Relaxed structures: amorphous Si65B35 oxynitride with 20% N

A learned potential made each cell by melting and quenching, and DFT then relaxed it at 0 K.

A cell of the glass, with its volume free (B13N13O50Si25), relaxed in r2SCAN+rVV10:
101
Lattice="10.6932 0 0 0 10.6932 0 0 0 10.6932" pbc="T T T"
O 0.843 5.91 0.065
O 4.015 2.844 0.218
O 10.305 3.653 0.494
O 8.099 8.215 0.463
Si 4.332 9.732 0.517
O 10.247 9.716 0.56
Si 7.705 6.689 0.848
O 3.924 0.546 0.938
Si 10.521 5.176 1.075
B 4.155 1.882 1.168
O 9.102 5.944 1.215
O 6.772 0.06 1.257
O 4.891 8.837 1.736
O 7.438 2.417 2.097
O 6.65 6.788 2.07
Si 10.209 10.08 2.121
O 0.723 0.436 2.286
O 4.523 2.305 2.413
Si 7.424 0.839 2.481
N 0.532 4.901 2.595
O 8.9 0.189 2.659
O 3.486 4.765 2.758
Si 5.735 7.919 2.778
O 10.408 8.68 2.924
B 7.585 3.41 3.029
B 10.485 3.683 3.052
B 1.079 1.331 3.239
O 0.602 2.607 3.275
Si 4.588 3.639 3.333
Si 2.051 5.43 3.298
N 9.016 3.664 3.462
N 2.085 7.187 3.454
O 4.537 7.221 3.632
N 6.326 3.962 3.7
B 3.333 7.882 3.713
O 6.757 8.752 3.722
O 6.524 0.634 3.82
O 2.016 0.936 4.143
Si 0.644 7.987 4.061
O 3.39 9.234 4.065
O 3.924 3.211 4.77
O 1.917 4.912 4.831
O 10.505 6.857 4.847
Si 6.712 9.996 4.759
Si 2.388 10.232 4.876
O 1.08 9.25 5.02
Si 9.088 3.262 5.13
B 6.59 4.139 5.131
O 8.147 10.283 5.449
N 9.955 1.854 5.647
O 7.588 3.345 5.645
Si 2.715 3.826 5.684
O 5.543 9.643 5.813
N 10.26 4.201 5.947
B 0.254 2.888 6.113
Si 10.093 5.915 6.1
N 6.019 5.029 6.162
O 8.484 6.234 6.225
Si 9.102 0.539 6.341
N 3.062 0.102 6.353
N 1.645 2.681 6.38
O 3.475 4.582 6.884
Si 4.452 9.958 6.972
O 5.459 2.598 7.081
Si 7.23 5.786 7.12
O 10.018 10.119 7.089
Si 5.002 4.172 7.236
Si 2.306 1.385 7.319
O 8.182 1.288 7.446
O 0.168 6.464 7.406
B 0.532 10.171 7.694
B 4.781 1.682 7.819
O 3.998 8.646 7.801
O 5.183 0.39 7.87
O 1.207 9.018 7.933
O 6.416 6.909 7.983
O 1.048 0.691 8.066
O 7.79 4.713 8.234
N 3.466 2.078 8.387
Si 0.676 7.579 8.461
O 4.93 4.303 8.88
Si 8.27 1.17 9.023
N 2.147 6.901 9.067
Si 3.523 7.922 9.188
B 6.033 6.691 9.301
O 10.037 7.948 9.344
Si 3.638 3.438 9.469
B 7.616 4.845 9.587
N 8.256 10.22 9.56
O 6.809 1.476 9.726
O 9.459 2.046 9.693
O 2.397 4.455 9.7
O 4.803 7.063 9.744
B 1.865 5.703 9.849
O 5.506 9.744 10.072
N 6.975 5.99 10.171
Si 9.203 8.996 10.257
Si 6.789 10.64 10.348
B 9.288 3.188 10.413
O 8.121 3.891 10.406
O 3.15 8.99 10.388

A cell of the glass, with its volume free (B14N12O51Si24), relaxed in r2SCAN+rVV10:
101
Lattice="10.9573 0 0 0 10.9573 0 0 0 10.9573" pbc="T T T"
Si 2.071 1.615 0.168
Si 9.958 7.756 0.219
Si 5.519 8.59 0.354
Si 10.873 3.43 0.473
N 1.153 4.626 0.507
O 4.019 9.255 0.475
O 3.992 5.026 0.629
O 6.63 9.586 0.966
O 7.259 3.736 1.221
O 5.413 7.232 1.209
O 9.875 8.362 1.712
O 1.772 1.616 1.826
Si 4.525 6.001 1.756
O 10.472 2.97 2.002
Si 6.885 10.159 2.444
O 6.281 0.707 2.551
O 3.234 6.572 2.582
Si 6.894 4.333 2.682
O 5.526 5.17 2.707
B 9.618 9.268 2.72
O 8.483 10.068 2.749
Si 0.699 2.23 2.837
O 8.066 5.303 3.272
O 4.161 2.333 3.365
B 2.959 7.634 3.395
O 1.655 8.026 3.538
O 6.01 9.273 3.46
Si 5.69 1.781 3.6
O 6.706 3.037 3.629
N 1.575 3.476 3.725
N 10.551 9.385 3.824
O 0.048 1.174 3.865
O 3.945 8.296 4.064
B 5.316 8.34 4.14
B 0.528 8.306 4.246
Si 3.168 3.062 4.417
Si 0.869 4.771 4.465
O 10.269 4.974 4.542
Si 8.711 5.51 4.739
Si 10.689 10.821 4.761
O 3.833 4.457 4.952
O 5.977 7.474 4.976
O 5.639 1.093 5.06
N 8.708 7.073 5.45
N 1.815 5.68 5.493
N 0.237 7.598 5.481
O 9.412 0.212 5.703
N 2.766 2.254 5.813
O 7.888 4.613 5.765
O 0.981 10.55 5.774
B 3.128 5.116 5.915
O 7.51 9.416 5.89
Si 7.226 7.822 5.963
B 9.892 7.598 6.139
B 1.264 6.846 6.192
Si 5.904 1.635 6.554
O 6.171 3.223 6.586
B 7.437 3.739 6.692
Si 8.219 10.64 6.662
B 1.98 2.109 6.805
O 7.275 0.925 7.025
O 3.495 5.25 7.203
Si 1.322 10.792 7.338
O 1.703 7.145 7.437
O 6.706 7.373 7.447
O 9.788 8 7.437
O 4.748 1.192 7.554
O 5.289 9.532 7.605
O 2.832 10.344 7.6
N 1.136 1.539 7.731
O 8.293 3.331 7.657
O 8.674 10.14 8.119
Si 4.309 10.719 8.12
Si 2.883 6.343 8.289
Si 5.545 8.095 8.33
O 0.361 9.988 8.31
O 10.903 3.884 8.526
O 4.123 7.356 8.463
Si 9.925 9.219 8.508
O 9.51 1.647 8.686
B 8.359 2.388 8.663
Si 0.057 2.247 8.899
O 9.358 5.746 8.911
B 9.956 4.568 9.259
O 7.492 2.483 9.746
N 2.276 5.668 9.701
O 4.417 10.764 9.712
O 6.073 8.269 9.833
B 8.38 6.003 9.905
O 7.275 5.179 9.953
O 9.86 8.911 10.066
N 0.476 2.038 10.533
N 3.149 2.705 10.518
N 9.516 4.007 10.566
Si 7.798 3.795 10.673
B 1.172 5.846 10.659
B 3.586 10.345 10.716
Si 2.781 4.28 10.774
O 2.409 0.012 10.941
O 0.359 6.932 10.863
O 8.614 6.864 10.925

A cell of the glass, with its volume free (B13N13O50Si25), relaxed in r2SCAN+rVV10:
101
Lattice="11.1623 0 0 0 11.1623 0 0 0 11.1623" pbc="T T T"
O 8.119 7.462 0.404
O 7.862 11.058 0.436
O 5.702 3.221 0.533
O 4.519 7.229 0.477
O 8.208 2.315 0.607
O 1.685 0.22 0.737
Si 0.777 1.599 0.7
Si 7.247 3.546 0.884
O 1.247 8.845 0.929
Si 2.424 9.99 0.928
Si 8.734 0.968 1.32
N 10.398 1.211 1.483
B 5.111 6.481 1.456
B 7.731 6.969 1.596
O 6.429 6.532 1.808
N 1.068 2.461 2.21
O 4.304 5.636 2.233
O 3.474 10.158 2.171
B 4.199 0.166 2.339
O 5.558 0.187 2.337
O 7.456 3.912 2.443
O 3.621 1.385 2.46
B 10.915 2.029 2.58
O 8.66 6.827 2.615
O 7.064 9.185 2.686
N 8.197 0.648 2.941
Si 6.846 10.781 3.096
Si 2.389 2.149 3.17
O 3.12 3.588 3.569
Si 4.23 4.734 3.572
N 10.26 2.368 3.847
Si 7.215 4.027 4.028
O 3.037 8.116 4.05
O 5.393 7.672 4.135
O 5.619 4.289 4.224
Si 8.736 6.667 4.23
Si 6.677 8.676 4.206
O 1.747 1.079 4.26
Si 8.813 1.508 4.284
B 4.112 7.387 4.307
O 8.113 5.232 4.628
O 0.873 8.758 4.604
O 3.767 6 4.707
B 2.217 9.036 4.656
N 6.478 10.304 4.736
N 7.61 2.594 4.862
B 11.042 2.779 4.937
O 10.212 6.853 4.872
O 7.842 7.838 4.912
N 2.788 10.097 5.428
O 9.283 0.59 5.546
Si 0.269 7.611 5.602
Si 1.864 0.38 5.744
O 1.432 6.488 5.875
N 0.535 3.01 6.017
O 2.865 4.152 6.106
Si 2.808 5.721 6.123
B 7.398 2.368 6.283
Si 6.461 10.826 6.359
O 2.767 1.515 6.478
O 6.944 1.163 6.708
O 4.489 8.205 6.657
Si 3.85 9.722 6.708
Si 2.044 2.939 6.819
N 0.516 11.131 6.764
O 4.948 10.847 6.911
Si 10.075 0.631 6.988
O 11.134 8.331 7.027
O 7.781 3.275 7.235
O 7.28 9.687 7.162
O 3.576 6.215 7.441
O 9.719 1.996 7.785
B 4.209 7.375 7.758
Si 0.047 9.763 7.848
O 2.925 9.586 7.99
N 9.666 10.49 8.015
B 8.81 2.969 8.107
O 2.289 3.185 8.374
Si 8.173 9.892 8.506
O 4.522 7.661 9.047
O 2.584 0.681 9.158
O 8.445 8.499 9.246
O 8.879 3.612 9.291
N 0.842 9.58 9.387
Si 2.439 10.288 9.357
O 7.245 10.922 9.35
O 8.919 5.966 9.469
Si 2.39 2.228 9.709
B 8.52 4.753 9.933
O 2.136 7.263 10.24
Si 9.023 7.387 10.243
O 3.879 2.464 10.43
Si 3.657 7.879 10.423
N 0.994 2.454 10.519
B 6.971 0.276 10.576
O 10.591 7.581 10.589
Si 0.865 8.286 10.566
O 5.845 1.053 10.699
N 3.335 9.58 10.666
B 5.116 2.219 10.916
O 7.778 4.737 11.093

A cell of the glass, with its volume free (B13N13O50Si25), relaxed in r2SCAN+rVV10:
101
Lattice="11.2193 0 0 0 11.2193 0 0 0 11.2193" pbc="T T T"
O 1.377 7.439 0.013
Si 0.773 8.926 0.045
O 4.535 1.801 0.289
Si 6.548 4.473 0.258
O 3.57 8.713 0.279
O 7.967 5.385 0.482
O 8.403 9.896 0.473
O 3.522 6.169 1.076
N 9.868 7.742 1.248
N 2.838 11.16 1.404
O 5.826 3.995 1.601
N 0.494 9.5 1.58
Si 4.254 0.977 1.66
B 8.561 10.441 1.712
O 5.486 11.132 1.801
O 9.49 0.211 1.883
B 9.505 6.547 1.86
B 10.94 8.366 2.109
B 3.326 5.831 2.38
Si 1.496 10.707 2.406
O 3.418 4.509 2.687
N 9.494 5.571 2.722
O 4.272 2.104 2.815
Si 4.792 3.667 2.825
O 0.545 0.761 2.901
N 7.822 9.941 2.869
Si 6.24 10.574 3.118
Si 10.224 0.403 3.344
O 3.123 6.826 3.269
O 0.06 7.832 3.313
B 8.694 4.823 3.448
O 5.29 9.44 3.78
O 1.771 9.898 3.821
O 6.517 0.716 3.996
O 7.939 4.096 4.146
O 5.512 4.159 4.144
N 10.315 10.09 4.168
O 9.21 1.329 4.25
Si 0.46 9.052 4.352
Si 8.68 9.576 4.351
B 3.042 6.73 4.653
O 8.516 8.037 4.704
O 6.816 6.135 4.812
B 6.61 4.724 4.853
Si 7.794 0.858 4.997
Si 4.862 8.88 5.247
N 2.261 5.733 5.266
O 3.721 7.734 5.309
B 1.446 4.773 5.421
O 8.073 10.551 5.519
O 0.598 3.785 5.685
Si 7.403 7.346 5.693
O 0.799 8.356 5.748
O 6.175 8.352 5.997
O 4.381 10.245 6.003
O 7.303 1.754 6.217
O 6.591 4.275 6.186
O 4.641 2.366 6.521
Si 6.208 2.825 6.746
B 3.344 10.407 6.849
O 8.218 7.236 7.066
O 2.88 0.423 7.182
O 10.8 1.673 7.239
Si 0.509 3.015 7.153
Si 1.364 8.502 7.249
O 2.736 9.311 7.38
Si 3.435 1.907 7.508
O 2.078 2.806 7.503
O 0.224 9.457 7.934
O 1.566 7.102 7.996
O 4.982 5.553 8.099
O 10.918 3.951 8.158
B 10.084 1.319 8.386
N 6.501 3.125 8.382
O 10.148 6.434 8.641
Si 8.551 6.865 8.608
O 8.868 1.778 8.746
Si 6.32 4.781 8.706
O 7.785 5.421 8.706
O 4.029 1.914 9.004
B 2.035 6.328 9.019
O 10.702 0.428 9.25
Si 10.835 5.125 9.254
Si 0.226 10.254 9.31
B 4.544 5.767 9.428
Si 7.484 2.26 9.458
O 1.192 5.397 9.572
N 3.34 6.512 9.69
N 8.195 7.899 9.829
O 6.5 1.007 9.869
Si 4.897 1.11 10.091
O 4.274 10.832 10.187
N 5.558 5.106 10.268
N 1.608 10.064 10.299
O 10.587 9.154 10.368
O 9.983 4.589 10.544
N 7.733 3.33 10.77
B 8.684 4.421 10.951
Si 9.028 8.572 11.01
Si 3.119 10.232 11.119
Si 3.024 7.205 11.207

A cell of the glass, with its volume free (B14N12O51Si24), relaxed in r2SCAN+rVV10:
101
Lattice="11.2379 0 0 0 11.2379 0 0 0 11.2379" pbc="T T T"
O 6.62 5.15 0.076
Si 6.415 6.764 0.21
B 8.94 8.029 0.277
O 1.963 4.238 0.587
Si 2.906 8.117 0.585
N 8.528 3.284 0.678
B 9.982 3.588 0.689
N 10.017 8.445 0.802
Si 2.692 2.864 1.037
N 1.619 8.559 1.574
B 8.094 2.508 1.729
O 6.126 7.106 1.741
O 10.575 4.148 1.752
O 1.76 1.849 1.906
Si 0.007 8.247 1.904
N 3.997 8.347 1.969
O 3.888 3.305 2.087
O 11.235 6.689 2.42
B 5.118 7.637 2.521
N 7.851 1.726 2.7
Si 2.656 9.135 2.82
O 2.707 10.754 2.813
Si 10.712 5.263 2.925
O 11.157 9.449 3.042
Si 2.106 0.946 3.233
O 9.278 5.5 3.619
B 9.996 9.807 3.636
Si 3.911 3.149 3.727
O 5.251 7.395 3.867
O 9.182 8.725 3.89
O 0.515 4.635 3.969
N 9.701 11.145 4.005
Si 8.518 1.191 4.119
O 3.305 1.684 4.053
O 0.784 0.915 4.156
B 10.669 0.975 4.242
O 5.403 3.339 4.325
O 2.425 8.755 4.379
O 2.994 4.225 4.506
O 9.888 2.089 4.564
Si 1.671 4.966 5.036
O 2.012 6.539 5.018
O 7.021 9.55 5
Si 8.719 5.541 5.132
O 7.3 1.009 5.177
B 1.857 7.864 5.239
Si 8.308 8.574 5.213
O 7.737 4.262 5.254
N 7.738 6.968 5.324
Si 5.995 7.052 5.26
Si 6.168 4.058 5.547
O 5.538 5.57 5.77
B 6.061 9.57 6.003
O 9.997 5.4 6.152
O 5.498 8.32 6.233
O 1.077 8.299 6.287
B 7.085 0.502 6.41
O 9.089 9.093 6.532
N 1.082 4.478 6.611
N 5.966 10.804 6.76
O 6.135 3.137 6.894
B 10.944 4.804 6.964
O 3.634 4.591 7.264
O 8.007 0.784 7.393
B 1.118 9.004 7.451
Si 2.22 4.061 7.867
B 4.457 5.469 7.922
O 2.29 9.329 8.038
O 4.226 6.798 8.062
Si 9.622 9.188 8.05
O 11.207 9.385 8.083
O 2.352 2.497 8.337
O 10.622 4.538 8.275
Si 5.395 10.807 8.417
B 7.904 0.034 8.545
Si 5.995 3.446 8.475
O 6.914 7.467 8.541
O 5.566 5.004 8.588
N 4.882 9.252 8.807
Si 5.324 7.664 8.915
O 9.228 7.838 8.866
O 8.898 10.399 8.866
N 3.832 0.192 8.968
O 4.882 2.519 9.107
O 6.718 0.077 9.248
Si 3.31 9.794 9.185
Si 3.461 1.805 9.348
O 2.155 4.891 9.258
O 7.297 3.295 9.425
B 7.98 7.611 9.385
Si 10.441 4.813 9.828
O 8.905 5.228 10.118
O 0.221 5.877 10.518
O 5.198 7.214 10.489
O 2.925 9.23 10.635
O 10.622 3.44 10.711
Si 7.763 4.208 10.679
Si 1.779 5.417 10.735
N 7.798 7.62 10.839
O 3.108 2.077 10.915
O 2.699 6.649 11.173

A cell of the glass, with its volume free (B13N13O50Si25), relaxed in r2SCAN+rVV10:
101
Lattice="10.844 0 0 0 10.844 0 0 0 10.844" pbc="T T T"
O 1.256 10.242 0.234
O 3.292 8.59 0.358
O 6.156 4.29 0.619
Si 0.186 0.535 0.684
O 0.632 4.913 0.661
O 9.637 10.551 0.701
O 10.632 7.71 1.022
N 3.453 0.504 1.09
O 5.752 8.794 1.138
Si 2.59 9.847 1.071
O 8.852 4.317 1.2
O 2.542 3.004 1.332
O 7.303 6.561 1.335
Si 7.243 8.177 1.26
Si 7.349 4.944 1.474
Si 10.352 4.594 1.782
Si 2.578 1.588 2.096
N 0.841 1.093 2.217
Si 0.141 7.199 2.508
O 8.003 8.685 2.568
O 2.353 9.356 2.612
O 1.738 7.043 2.658
O 0.121 3.496 2.805
O 10.183 5.846 2.776
O 6.898 4.516 2.973
B 2.509 8.093 3.125
Si 10.831 2.02 3.386
O 3.228 1.703 3.562
O 9.535 10.502 3.597
O 10.44 8.162 3.666
Si 9.061 8.962 3.724
O 4.335 5.312 3.852
O 9.315 2.034 3.981
Si 5.954 5.124 4.108
O 3.363 7.805 4.131
O 6.525 6.628 4.393
Si 8.902 0.648 4.707
B 3.608 1.945 4.847
O 7.31 0.37 4.869
Si 3.547 6.352 4.859
O 0.812 1.723 4.973
O 8.308 8.829 5.152
B 1.5 2.929 5.445
O 6.049 4.148 5.378
O 4.655 1.389 5.464
O 2.175 5.799 5.46
O 2.827 2.847 5.589
O 5.767 8.943 5.555
O 0.719 3.965 5.71
Si 7.103 9.803 5.695
Si 5.997 7.342 5.756
O 4.574 6.66 6.08
N 9.69 0.298 6.211
B 1.306 5.126 6.26
Si 0.478 0.662 6.47
O 1.563 10.368 6.54
B 6.455 3.718 6.595
B 5.015 1.589 6.808
O 7.08 7.053 6.901
O 5.837 2.63 7.155
O 7.333 10.229 7.234
N 7.539 4.326 7.332
O 1.405 8.201 7.481
B 2.158 9.396 7.473
Si 8.636 0.273 7.608
N 0.917 5.453 7.572
O 9.493 6.003 7.626
O 0.616 1.674 7.722
O 8.394 1.83 7.747
O 4.642 0.767 7.777
Si 7.872 5.95 7.784
B 10.397 5.049 7.99
O 3.223 6.456 8.325
Si 1.648 6.843 8.319
N 3.252 9.609 8.265
Si 8.313 3.264 8.444
B 4.19 10.562 8.57
N 10.021 3.786 8.672
O 9.141 10.555 9.003
Si 0.412 2.577 9.086
O 5.058 4.63 9.167
N 7.541 6.21 9.397
O 1.915 3.026 9.493
Si 4.084 5.898 9.549
O 7.266 2.975 9.666
B 6.43 6.811 9.652
O 10.334 8.521 9.727
N 5.166 7.283 9.907
N 1.123 6.758 9.991
N 4.807 10.533 9.987
Si 5.784 3.466 10.109
Si 9.24 9.582 10.281
O 10.799 1.702 10.397
N 4.479 2.351 10.427
B 0.143 7.644 10.53
N 2.969 5.124 10.639
Si 4.789 8.879 10.633
Si 3.021 3.364 10.663
B 4.331 0.857 10.781
B 1.593 5.61 10.764
O 7.929 8.786 10.754
